Relaxed point defects in Cd5TeSe4 (P3m1)

Each is one defect in a periodic cell, named by the atoms that it adds and removes. Nearby atoms may have rearranged, and its site needn't be the most stable one. Unless it was free, the lattice is the bulk crystal's, which may come from another functional.

Ru in place of one Cd atom (Cd39RuSe32Te8, charge -1, atomic moments summing to 0.8 μB), loosely relaxed in r2SCAN+rVV10:
80
Lattice="8.7477 0 0 4.3739 7.5757 0 0 0 35.7115" pbc="T T T"
Se 8.787 2.503 0.838
Se 6.604 6.3 0.838
Se 10.97 6.303 0.844
Se 4.414 2.512 0.855
Cd 4.354 2.484 3.489
Cd 8.726 2.48 3.474
Cd 6.54 6.273 3.474
Cd 10.912 6.273 3.478
Se 2.18 3.763 4.336
Se 6.56 3.763 4.337
Se 4.37 7.548 4.338
Se 8.742 7.549 4.341
Cd 0.042 0.035 6.98
Cd 4.415 0.035 6.983
Cd 2.228 3.822 6.978
Cd 6.603 3.823 6.979
Se 4.399 2.548 7.828
Se 8.773 2.547 7.826
Se 6.586 6.334 7.825
Se 10.96 6.334 7.824
Cd 4.343 2.532 10.481
Cd 8.719 2.537 10.477
Cd 6.531 6.314 10.476
Cd 10.904 6.313 10.476
Se 4.36 0.017 11.307
Se 8.733 0.022 11.298
Se 6.547 3.808 11.319
Se 10.921 3.808 11.323
Cd 4.39 0.087 13.968
Cd 8.765 0.102 13.956
Cd 6.579 3.889 13.985
Cd 10.955 3.891 13.99
Se 4.38 2.599 14.785
Se 8.752 2.608 14.8
Se 6.556 6.406 14.802
Se 10.944 6.408 14.804
Cd 4.341 2.576 17.456
Cd 8.716 2.585 17.471
Cd 6.485 6.422 17.476
Cd 10.931 6.422 17.478
Se 6.534 3.888 18.231
Se 10.926 3.887 18.228
Se 4.35 0.07 18.287
Se 8.725 0.117 18.387
Cd 6.531 3.976 20.887
Cd 10.994 3.979 20.889
Cd 4.394 0.102 20.97
Cd 8.805 0.329 21.111
Se 4.381 2.635 21.726
Se 8.751 2.878 21.806
Se 6.543 6.457 21.803
Se 10.992 6.475 21.768
Ru 8.802 2.24 24.183
Cd 4.436 2.471 24.39
Cd 10.95 6.166 24.425
Cd 6.467 6.09 24.462
Te 10.735 3.495 25.247
Te 6.852 3.498 25.354
Te 8.716 7.473 25.442
Te 0.013 0.013 25.524
Cd 2.16 3.642 28.084
Cd 6.628 3.678 28.142
Cd 8.817 7.505 28.247
Cd 4.42 7.433 28.302
Se 4.379 2.465 29.047
Se 8.764 2.392 29.137
Se 10.943 6.134 29.091
Se 6.629 6.173 29.114
Cd 4.369 2.432 31.659
Cd 8.739 2.376 31.744
Cd 10.88 6.145 31.708
Cd 6.57 6.18 31.721
Te 2.198 3.649 32.901
Te 6.565 3.67 32.891
Te 4.358 7.418 32.871
Te 8.749 7.504 32.871
Cd 4.432 0.01 35.664
Cd 2.246 3.791 35.687
Cd 6.615 3.788 35.679
Cd 4.431 7.569 35.661

Ru in place of one Cd atom (Cd39RuSe32Te8, charge +1, atomic moments summing to 0.8 μB), loosely relaxed in r2SCAN+rVV10:
80
Lattice="8.7477 0 0 4.3739 7.5757 0 0 0 35.7115" pbc="T T T"
Cd 2.231 3.773 0.029
Cd 6.597 3.776 0.038
Cd 4.414 7.551 0.021
Se 4.4 2.491 0.839
Se 8.774 2.491 0.831
Se 6.595 6.291 0.837
Se 10.951 6.289 0.83
Cd 4.359 2.484 3.504
Cd 8.733 2.484 3.497
Cd 6.548 6.276 3.504
Cd 10.916 6.276 3.497
Se 2.186 3.764 4.317
Se 6.562 3.763 4.318
Se 4.372 7.549 4.318
Se 8.748 7.551 4.325
Cd 0.04 0.035 6.97
Cd 4.415 0.035 6.975
Cd 2.227 3.822 6.969
Cd 6.6 3.822 6.97
Se 4.398 2.547 7.808
Se 8.773 2.547 7.804
Se 6.585 6.334 7.804
Se 10.96 6.334 7.805
Cd 4.342 2.528 10.448
Cd 8.717 2.537 10.444
Cd 6.531 6.32 10.444
Cd 10.902 6.319 10.444
Se 4.359 0.019 11.301
Se 8.732 0.023 11.282
Se 6.544 3.81 11.29
Se 10.921 3.81 11.294
Cd 4.403 0.097 13.931
Cd 8.774 0.104 13.907
Cd 6.582 3.895 13.918
Cd 10.967 3.895 13.922
Se 4.386 2.612 14.783
Se 8.757 2.616 14.767
Se 6.563 6.405 14.787
Se 10.955 6.404 14.793
Cd 4.325 2.576 17.403
Cd 8.698 2.589 17.379
Cd 6.485 6.385 17.407
Cd 10.91 6.387 17.415
Se 4.339 0.06 18.251
Se 8.72 0.114 18.34
Se 6.532 3.865 18.265
Se 10.899 3.864 18.262
Cd 4.386 0.087 20.858
Cd 10.978 3.938 20.867
Cd 6.527 3.951 20.867
Cd 8.79 0.202 20.962
Se 4.367 2.601 21.714
Se 10.959 6.439 21.738
Se 6.554 6.432 21.797
Se 8.721 2.761 21.922
Cd 4.356 2.364 24.304
Ru 8.837 2.373 24.324
Cd 10.867 6.28 24.334
Cd 6.515 6.145 24.401
Te 6.765 3.476 25.368
Te 10.808 3.639 25.36
Te 8.722 0.056 25.515
Te 8.693 7.473 25.531
Cd 2.205 3.669 28.272
Cd 6.694 3.653 28.28
Cd 4.43 7.476 28.382
Cd 8.829 7.504 28.359
Se 4.432 2.473 29.049
Se 6.621 6.172 29.066
Se 10.983 6.173 29.107
Se 8.816 2.401 29.192
Cd 4.389 2.465 31.721
Cd 6.594 6.199 31.732
Cd 10.918 6.172 31.785
Cd 8.729 2.376 31.87
Te 8.763 7.522 32.844
Te 2.203 3.664 32.896
Te 6.565 3.714 32.902
Te 4.399 7.41 32.888
Cd 8.786 7.564 35.699

Ru in place of one Cd atom (Cd39RuSe32Te8, charge +2), relaxed in HSE06:
80
Lattice="8.7477 0 0 4.3739 7.5757 0 0 0 35.7115" pbc="T T T"
Cd 4.389 0.019 0.02
Cd 2.209 3.809 0.044
Cd 0.02 0.013 0.054
Cd 6.575 3.813 0.052
Se 4.379 2.526 0.808
Se 8.751 2.532 0.804
Se 6.573 6.324 0.819
Se 10.933 6.322 0.806
Cd 4.328 2.488 3.502
Cd 8.703 2.49 3.497
Cd 6.518 6.278 3.512
Cd 10.887 6.278 3.5
Se 6.531 3.764 4.297
Se 10.905 3.766 4.295
Se 8.719 7.554 4.301
Se 13.09 7.554 4.296
Cd 0.027 0.031 6.961
Cd 4.403 0.03 6.964
Cd 2.215 3.818 6.96
Cd 6.589 3.817 6.962
Se 4.386 2.541 7.789
Se 8.761 2.541 7.788
Se 6.574 6.329 7.786
Se 10.947 6.328 7.789
Cd 4.327 2.487 10.426
Cd 8.703 2.49 10.426
Cd 6.518 6.28 10.423
Cd 10.886 6.279 10.426
Se 6.532 3.769 11.276
Se 10.908 3.769 11.282
Se 8.72 7.556 11.296
Se 13.094 7.554 11.277
Cd 0.047 0.033 13.888
Cd 4.422 0.041 13.912
Cd 2.239 3.832 13.893
Cd 6.6 3.833 13.887
Se 8.773 2.549 14.753
Se 4.403 2.555 14.792
Se 6.584 6.335 14.788
Se 10.968 6.336 14.792
Cd 8.698 2.483 17.334
Cd 4.327 2.482 17.386
Cd 6.498 6.262 17.383
Cd 10.89 6.269 17.387
Se 8.72 0 18.304
Se 6.553 3.749 18.305
Se 10.889 3.75 18.291
Se 8.711 7.542 18.251
Cd 4.421 0.027 20.825
Cd 2.267 3.829 20.864
Cd 6.585 3.852 20.883
Cd 4.444 7.565 20.882
Se 4.41 2.529 21.744
Se 10.963 6.33 21.735
Se 6.609 6.335 21.796
Se 8.771 2.528 22.022
Cd 4.38 2.336 24.305
Cd 10.831 6.359 24.296
Ru 8.858 2.586 24.38
Cd 6.526 6.274 24.38
Te 8.686 0.264 25.385
Te 6.749 3.576 25.38
Te 10.878 3.72 25.377
Te 8.708 7.502 25.587
Cd 4.459 0.032 28.427
Cd 0.067 0.091 28.369
Cd 2.239 3.805 28.389
Cd 6.681 3.78 28.365
Se 6.593 6.314 29.026
Se 4.444 2.57 29.069
Se 11.028 6.324 29.075
Se 8.824 2.555 29.193
Cd 6.572 6.288 31.727
Cd 4.343 2.509 31.792
Cd 10.928 6.245 31.799
Cd 8.666 2.442 31.928
Te 8.756 7.557 32.827
Te 10.901 3.738 32.868
Te 6.512 3.807 32.878
Te 4.388 7.478 32.882

Ru in place of one Cd atom (Cd39RuSe32Te8, charge +1, atomic moments summing to 0.8 μB), loosely relaxed in HSE06:
80
Lattice="8.7477 0 0 4.3739 7.5757 0 0 0 35.7115" pbc="T T T"
Cd 2.238 3.776 0.021
Cd 6.603 3.78 0.029
Cd 4.421 7.554 0.012
Se 4.407 2.495 0.829
Se 8.78 2.495 0.819
Se 6.601 6.294 0.827
Se 10.957 6.293 0.818
Cd 4.353 2.479 3.496
Cd 8.727 2.478 3.488
Cd 6.542 6.271 3.495
Cd 10.91 6.271 3.487
Se 2.18 3.759 4.311
Se 6.556 3.758 4.312
Se 4.366 7.544 4.312
Se 8.742 7.546 4.319
Cd 0.045 0.04 6.965
Cd 4.42 0.04 6.97
Cd 2.232 3.827 6.964
Cd 6.606 3.827 6.965
Se 4.403 2.552 7.804
Se 8.777 2.552 7.8
Se 6.59 6.339 7.8
Se 10.964 6.339 7.801
Cd 4.336 2.524 10.447
Cd 8.711 2.532 10.442
Cd 6.525 6.315 10.442
Cd 10.896 6.314 10.442
Se 4.354 0.015 11.301
Se 8.727 0.019 11.283
Se 6.539 3.806 11.291
Se 10.915 3.806 11.295
Cd 4.408 0.102 13.934
Cd 8.78 0.108 13.911
Cd 6.588 3.9 13.922
Cd 10.972 3.899 13.927
Se 4.391 2.616 14.788
Se 8.762 2.619 14.772
Se 6.568 6.409 14.791
Se 10.96 6.409 14.797
Cd 4.321 2.571 17.41
Cd 8.694 2.584 17.386
Cd 6.482 6.379 17.414
Cd 10.904 6.38 17.421
Se 4.335 0.055 18.254
Se 8.715 0.108 18.341
Se 6.527 3.86 18.275
Se 10.896 3.858 18.271
Cd 4.39 0.09 20.862
Cd 10.986 3.944 20.875
Cd 6.53 3.957 20.878
Cd 8.792 0.21 20.968
Se 4.373 2.603 21.719
Se 10.961 6.444 21.746
Se 6.556 6.437 21.803
Se 8.73 2.77 21.924
Cd 4.351 2.358 24.308
Ru 8.825 2.357 24.313
Cd 10.866 6.279 24.342
Cd 6.505 6.142 24.409
Te 6.788 3.463 25.367
Te 10.775 3.624 25.355
Te 8.724 0.076 25.529
Te 8.688 7.467 25.529
Cd 2.211 3.675 28.284
Cd 6.694 3.659 28.289
Cd 4.436 7.48 28.4
Cd 8.831 7.508 28.361
Se 4.435 2.471 29.053
Se 6.627 6.178 29.072
Se 10.984 6.182 29.106
Se 8.819 2.407 29.179
Cd 4.385 2.459 31.732
Cd 6.592 6.197 31.744
Cd 10.913 6.169 31.793
Cd 8.725 2.375 31.872
Te 8.76 7.52 32.835
Te 2.201 3.662 32.885
Te 6.562 3.709 32.891
Te 4.393 7.41 32.877
Cd 8.791 7.568 35.692

Ru in place of one Cd atom (Cd39RuSe32Te8, atomic moments summing to 1.7 μB), loosely relaxed in HSE06:
80
Lattice="8.7477 0 0 4.3739 7.5757 0 0 0 35.7115" pbc="T T T"
Se 4.395 2.538 0.835
Se 8.769 2.542 0.832
Se 6.587 6.331 0.831
Se 10.953 6.33 0.834
Cd 4.337 2.489 3.486
Cd 8.711 2.49 3.484
Cd 6.525 6.279 3.483
Cd 10.897 6.279 3.486
Se 6.541 3.768 4.323
Se 10.914 3.767 4.323
Se 8.727 7.555 4.325
Se 13.102 7.555 4.322
Cd 0.04 0.034 6.972
Cd 4.414 0.033 6.974
Cd 2.227 3.821 6.973
Cd 6.601 3.821 6.972
Se 4.398 2.544 7.813
Se 8.771 2.544 7.813
Se 6.584 6.332 7.812
Se 10.958 6.332 7.813
Cd 4.335 2.493 10.461
Cd 8.71 2.494 10.462
Cd 6.524 6.282 10.46
Cd 10.896 6.282 10.461
Se 6.539 3.771 11.298
Se 10.914 3.771 11.3
Se 8.726 7.559 11.305
Se 13.101 7.558 11.298
Cd 0.038 0.03 13.947
Cd 2.228 3.824 13.949
Cd 6.596 3.825 13.946
Cd 4.411 0.034 13.955
Se 4.396 2.547 14.793
Se 8.769 2.545 14.776
Se 6.581 6.332 14.794
Se 10.958 6.333 14.793
Cd 4.34 2.496 17.443
Cd 8.712 2.491 17.418
Cd 6.519 6.277 17.445
Cd 10.903 6.28 17.443
Se 6.549 3.764 18.28
Se 10.909 3.765 18.272
Se 8.727 7.556 18.263
Se 13.101 7.566 18.281
Cd 4.416 0.03 20.91
Cd 0.039 0.064 20.93
Cd 2.196 3.8 20.919
Cd 6.632 3.798 20.928
Se 4.394 2.544 21.739
Se 6.584 6.326 21.723
Se 10.959 6.322 21.739
Se 8.77 2.537 21.872
Cd 6.528 6.285 24.347
Cd 4.351 2.49 24.374
Ru 8.688 2.494 24.406
Cd 10.922 6.277 24.374
Te 8.765 0.098 25.44
Te 6.66 3.745 25.449
Te 10.745 3.664 25.396
Te 8.736 7.546 25.497
Cd 10.927 3.792 28.24
Cd 0.042 0.021 28.255
Cd 4.417 0.031 28.31
Cd 6.598 3.822 28.271
Se 8.751 2.524 29.13
Se 4.378 2.558 29.092
Se 6.583 6.329 29.125
Se 10.964 6.304 29.094
Cd 4.332 2.5 31.733
Cd 10.905 6.268 31.735
Cd 8.707 2.483 31.772
Cd 6.529 6.279 31.761
Te 6.531 3.765 32.88
Te 10.91 3.764 32.878
Te 13.097 7.542 32.884
Te 8.737 7.561 32.858
Cd 0.037 0.028 35.703
Cd 4.413 0.032 35.683
Cd 2.227 3.819 35.701
Cd 6.596 3.818 35.7

Ru in place of one Cd atom (Cd39RuSe32Te8, charge -1, atomic moments summing to 0.8 μB), loosely relaxed in HSE06:
80
Lattice="8.7477 0 0 4.3739 7.5757 0 0 0 35.7115" pbc="T T T"
Se 4.418 2.513 0.848
Se 8.79 2.504 0.832
Se 6.607 6.303 0.831
Se 10.973 6.305 0.837
Cd 4.348 2.478 3.48
Cd 8.721 2.475 3.466
Cd 6.535 6.267 3.466
Cd 10.907 6.268 3.471
Se 2.176 3.757 4.332
Se 6.555 3.758 4.332
Se 4.365 7.543 4.333
Se 8.737 7.544 4.337
Cd 0.047 0.041 6.977
Cd 4.421 0.041 6.98
Cd 2.234 3.827 6.974
Cd 6.608 3.828 6.975
Se 4.404 2.553 7.828
Se 8.778 2.553 7.825
Se 6.591 6.339 7.823
Se 10.965 6.339 7.823
Cd 4.337 2.527 10.484
Cd 8.713 2.533 10.479
Cd 6.526 6.31 10.477
Cd 10.899 6.31 10.477
Se 4.354 0.013 11.308
Se 8.728 0.018 11.3
Se 6.541 3.805 11.318
Se 10.915 3.805 11.321
Cd 4.396 0.092 13.974
Cd 8.771 0.108 13.963
Cd 6.585 3.894 13.991
Cd 10.961 3.895 13.995
Se 4.385 2.604 14.786
Se 8.758 2.613 14.801
Se 6.561 6.41 14.802
Se 10.95 6.411 14.803
Cd 4.339 2.573 17.468
Cd 8.713 2.587 17.485
Cd 6.487 6.415 17.486
Cd 10.924 6.416 17.488
Se 6.528 3.884 18.235
Se 10.926 3.884 18.232
Se 4.347 0.068 18.288
Se 8.722 0.112 18.371
Cd 6.543 3.981 20.903
Cd 11.011 3.987 20.904
Cd 4.401 0.105 20.986
Cd 8.808 0.331 21.114
Se 4.394 2.639 21.733
Se 8.769 2.879 21.77
Se 6.548 6.462 21.807
Se 10.997 6.48 21.778
Ru 8.788 2.206 24.152
Cd 4.434 2.491 24.423
Cd 6.458 6.094 24.49
Cd 10.958 6.15 24.457
Te 10.706 3.474 25.25
Te 6.868 3.494 25.374
Te 8.719 7.475 25.438
Te 8.757 0.034 25.548
Cd 2.163 3.647 28.069
Cd 6.62 3.684 28.14
Cd 8.816 7.506 28.229
Cd 4.42 7.437 28.306
Se 8.764 2.398 29.13
Se 4.376 2.46 29.052
Se 10.941 6.139 29.094
Se 6.63 6.181 29.121
Cd 4.361 2.427 31.658
Cd 8.731 2.372 31.735
Cd 10.876 6.141 31.705
Cd 6.562 6.177 31.722
Te 2.187 3.645 32.891
Te 6.56 3.667 32.88
Te 4.353 7.42 32.86
Te 8.747 7.5 32.861
Cd 4.434 7.572 35.648
Cd 4.435 0.011 35.654
Cd 2.25 3.793 35.678
Cd 6.619 3.79 35.669

Ru in place of one Cd atom (Cd39RuSe32Te8, charge -2), relaxed in HSE06:
80
Lattice="8.7477 0 0 4.3739 7.5757 0 0 0 35.7115" pbc="T T T"
Se 8.775 2.537 0.84
Se 6.588 6.332 0.834
Se 10.961 6.335 0.847
Se 4.402 2.545 0.855
Cd 4.337 2.489 3.495
Cd 8.711 2.486 3.481
Cd 6.523 6.278 3.475
Cd 10.897 6.279 3.486
Se 6.544 3.77 4.334
Se 10.913 3.769 4.338
Se 8.726 7.554 4.339
Se 13.104 7.554 4.337
Cd 0.047 0.041 6.984
Cd 4.419 0.04 6.987
Cd 2.232 3.828 6.985
Cd 6.608 3.829 6.982
Se 4.403 2.552 7.828
Se 8.775 2.551 7.83
Se 6.589 6.338 7.829
Se 10.964 6.339 7.828
Cd 4.335 2.499 10.48
Cd 8.707 2.501 10.482
Cd 6.521 6.286 10.481
Cd 10.896 6.285 10.48
Se 6.537 3.778 11.324
Se 10.913 3.777 11.321
Se 8.726 7.564 11.315
Se 13.099 7.566 11.316
Cd 4.412 0.045 13.97
Cd 0.034 0.057 13.972
Cd 2.225 3.842 13.979
Cd 6.593 3.844 13.983
Se 4.392 2.555 14.806
Se 8.766 2.567 14.811
Se 6.575 6.36 14.811
Se 10.958 6.355 14.811
Cd 4.326 2.51 17.476
Cd 8.708 2.536 17.48
Cd 10.916 6.341 17.484
Cd 6.491 6.355 17.483
Se 4.349 0.008 18.316
Se 6.52 3.826 18.257
Se 10.92 3.82 18.274
Se 8.718 0.055 18.361
Cd 6.547 3.943 20.92
Cd 11.003 3.94 20.946
Cd 4.405 0.075 21.007
Cd 8.798 0.288 21.076
Se 4.396 2.609 21.764
Se 8.76 2.823 21.811
Se 6.542 6.43 21.815
Se 10.999 6.442 21.789
Ru 8.752 2.284 24.198
Cd 4.403 2.538 24.448
Cd 6.453 6.141 24.494
Cd 10.987 6.21 24.466
Te 10.684 3.549 25.26
Te 6.857 3.515 25.38
Te 8.725 7.518 25.441
Te 8.752 0.113 25.553
Cd 2.158 3.724 28.096
Cd 4.417 0.007 28.244
Cd 6.621 3.755 28.172
Cd 4.415 7.494 28.329
Se 4.366 2.535 29.063
Se 8.761 2.46 29.144
Se 10.923 6.218 29.106
Se 6.618 6.243 29.151
Cd 8.716 2.448 31.742
Cd 4.313 2.458 31.673
Cd 10.844 6.216 31.719
Cd 6.511 6.213 31.76
Te 2.167 3.72 32.903
Te 6.522 3.695 32.892
Te 8.702 7.54 32.886
Te 13.066 7.498 32.873
Cd 0.044 0.03 35.671
Cd 4.423 0.04 35.685
Cd 2.235 3.824 35.702
Cd 6.606 3.819 35.69
